Relaxed structures: Ca2NF

In Ca2NF, every F atom was replaced by H or Cl. Each began in the structure of Ca2NF, and the atoms and the lattice relaxed within its symmetry.

Ca2NF (P-3m1), unstable to distortion according to a learned potential, relaxed in PBE (ABINIT):
{"group": "P-3m1", "cell": {"a": 3.471, "c": 6.153}, "sites": [["Ca", "2d", "1/3", "2/3", 0.7099], ["F", "1a", 0, 0, 0], ["N", "1b", 0, 0, 0.5]]}

Ca2NH (P-3m1), held on the lattice of Ca2NF, relaxed in PBE (ABINIT):
{"group": "P-3m1", "cell": {"a": 3.471, "c": 6.153}, "sites": [["Ca", "2d", "1/3", "2/3", 0.7087], ["H", "1a", 0, 0, 0], ["N", "1b", 0, 0, 0.5]]}
